Relaxed point defects in NbSi2 (Fddd)

Each is one defect in a periodic cell, named by the atoms that it adds and removes. Nearby atoms may have rearranged, and its site needn't be the most stable one. Unless it was free, the lattice is the bulk crystal's, which may come from another functional.

One Nb vacancy (Nb15Si32), relaxed in r2SCAN:
47
Lattice="0 9.5882 0 -8.5028 -4.7941 0 0 4.7941 8.6393" pbc="T T T"
Si -7.206 -2.427 0.003
Si -5.55 0 0
Si -2.923 0 0
Nb -4.251 2.397 0.014
Si -5.58 4.794 0
Si -2.953 4.794 0
Nb 0 4.794 0
Si -1.297 7.221 0.003
Si -0.654 1.114 2.062
Si -7.849 3.681 2.062
Si -7.669 -1.19 2.174
Si -5.088 -1.193 2.155
Nb -6.386 1.209 2.165
Si -3.404 1.191 2.163
Si -5.099 3.603 2.163
Nb -2.117 3.585 2.165
Nb -6.381 6.017 2.173
Si -3.415 5.987 2.155
Si -0.833 5.985 2.174
Nb -2.121 8.365 2.173
Si -7.198 0.005 4.336
Nb -4.251 -0.001 4.32
Nb -8.469 2.397 4.32
Si -5.565 2.397 4.32
Si -2.938 2.397 4.32
Nb -0.033 2.397 4.32
Si -7.198 4.789 4.303
Nb -4.251 4.795 4.32
Si -1.305 4.789 4.336
Si -5.529 7.191 4.32
Si -2.974 7.191 4.32
Si -1.305 9.593 4.303
Si -5.099 1.191 6.477
Nb -6.386 3.585 6.474
Si -3.404 3.603 6.477
Si -7.669 5.985 6.465
Si -5.088 5.987 6.484
Nb -2.121 6.017 6.467
Nb -6.381 8.365 6.467
Si -3.415 8.395 6.484
Si -0.833 8.398 6.465
Nb -2.117 10.797 6.474
Si -7.849 1.114 6.577
Si -0.654 3.681 6.577
Nb -4.251 2.397 8.625
Si -7.206 7.221 8.636
Si -1.297 7.162 8.636

One Si vacancy (Nb16Si31), relaxed in r2SCAN:
47
Lattice="0 9.5882 0 -8.5028 -4.7941 0 0 4.7941 8.6393" pbc="T T T"
Nb -8.495 0 0
Si -5.561 0 0
Si -2.977 0 0
Nb -0.076 0 0
Nb -4.246 2.343 0.008
Si -7.128 2.49 0.011
Si -3.152 4.794 0
Si -1.296 7.17 0.003
Si -7.669 -1.212 2.149
Si -7.66 3.615 2.144
Si -5.086 3.642 2.098
Si -3.494 5.986 2.132
Si -5.092 -1.192 2.167
Nb -6.392 1.194 2.157
Si -3.438 1.197 2.175
Si -0.842 1.206 2.165
Nb -2.149 3.598 2.155
Nb -6.377 5.992 2.191
Si -0.848 5.985 2.156
Nb -2.127 8.388 2.159
Si -7.203 0.004 4.319
Nb -4.262 -0.002 4.324
Si -5.534 2.397 4.32
Si -2.969 2.397 4.32
Si -7.203 4.79 4.321
Nb -4.262 4.796 4.316
Si -1.299 4.792 4.313
Nb -8.48 7.191 4.32
Si -5.577 7.191 4.32
Si -2.965 7.191 4.32
Nb -0.019 7.191 4.32
Si -1.299 9.59 4.326
Nb -6.377 8.39 6.448
Si -7.66 1.179 6.496
Si -5.086 1.152 6.541
Nb -6.392 3.601 6.482
Si -3.438 3.598 6.464
Si -0.842 3.588 6.475
Si -7.669 6.006 6.49
Si -5.092 5.987 6.472
Nb -2.127 5.994 6.481
Si -3.494 8.396 6.507
Si -0.848 8.397 6.483
Nb -2.149 10.785 6.484
Si -7.128 2.304 8.628
Nb -4.246 2.451 8.631
Si -1.296 7.212 8.637
